Relaxed structures: bilayer NbTe4I

The layers stand free in vacuum.

The bilayer (4 I, 4 Nb and 16 Te atoms), relaxed in r2SCAN+rVV10:
24
Lattice="6.7095 0.0044 0 -3.345 8.5532 0 0 0 25.92" pbc="T T F"
Te 4.991 2.935 7.282
Te 1.627 4.009 7.277
I 1.642 7.746 8.292
Te 1.63 1.434 8.446
Te -1.72 5.504 8.434
Nb -0.044 3.472 9.541
Nb 3.307 3.475 9.525
Te 4.985 1.424 10.622
Te 1.638 5.53 10.599
I -1.705 7.767 10.721
Te 1.641 2.968 11.803
Te 4.971 3.984 11.795
Te -0.196 6.511 14.125
Te 3.133 7.526 14.117
I -0.23 2.722 15.199
Te 3.135 0.517 15.298
Te 3.137 4.964 15.321
Nb -1.891 7.017 16.379
Nb 1.467 7.019 16.395
Te 6.489 0.507 17.474
Te -0.215 4.986 17.486
I 3.133 2.748 17.628
Te 3.147 6.485 18.643
Te -0.217 7.56 18.638

One layer alone (2 I, 2 Nb and 8 Te atoms), relaxed in r2SCAN+rVV10:
12
Lattice="6.7095 0.0044 0 -3.345 8.5532 0 0 0 25.92" pbc="T T F"
Te -0.213 6.494 14.135
Te 3.141 7.534 14.131
I -0.219 2.74 15.158
Te 3.131 0.509 15.313
Te 3.142 4.969 15.323
Nb -1.891 7.017 16.392
Nb 1.464 7.019 16.392
Te 6.486 0.518 17.46
Te -0.213 4.973 17.471
I 3.136 2.742 17.625
Te -0.214 7.542 18.65
Te 3.142 6.506 18.653
